Relaxed crystal structures

CaZn2Si2 (I4/mmm), relaxed in PBE:
{"group": "I4/mmm", "cell": {"a": 4.245, "c": 10.157}, "sites": [["Ca", "2a", 0, 0, 0], ["Zn", "4d", 0, 0.5, 0.25], ["Si", "4e", 0, 0, 0.3845]]}

CaZnB2 (R3m), relaxed in r2SCAN:
{"group": "R3m", "cell": {"a": 3.219, "c": 17.969}, "sites": [["Ca", "3a", 0, 0, 0.11], ["Zn", "3a", 0, 0, 0.9168], ["B", "3a", 0, 0, 0.3335], ["B", "3a", 0, 0, 0.6665]]}

CaBe3Zn (I4mm), relaxed in r2SCAN:
{"group": "I4mm", "cell": {"a": 3.968, "c": 9.328}, "sites": [["Ca", "2a", 0, 0, 0], ["Be", "4b", 0, 0.5, 0.2397], ["Zn", "2a", 0, 0, 0.373], ["Be", "2a", 0, 0, 0.6416]]}

Li2CaZn (Fm-3m), relaxed in r2SCAN:
{"group": "Fm-3m", "cell": {"a": 6.953}, "sites": [["Ca", "4a", 0, 0, 0], ["Zn", "4b", 0.5, 0.5, 0.5], ["Li", "8c", 0.25, 0.25, 0.25]]}

Li2CaCd (Fm-3m), relaxed in r2SCAN:
{"group": "Fm-3m", "cell": {"a": 7.145}, "sites": [["Ca", "4a", 0, 0, 0], ["Cd", "4b", 0.5, 0.5, 0.5], ["Li", "8c", 0.25, 0.25, 0.25]]}

CaZnSi2 (Cmcm), relaxed in r2SCAN:
{"group": "Cmcm", "cell": {"a": 4.249, "b": 16.823, "c": 4.218}, "sites": [["Ca", "4c", 0, 0.0999, 0.25], ["Zn", "4c", 0, 0.7496, 0.25], ["Si", "4c", 0, 0.3306, 0.25], ["Si", "4c", 0, 0.4688, 0.25]]}
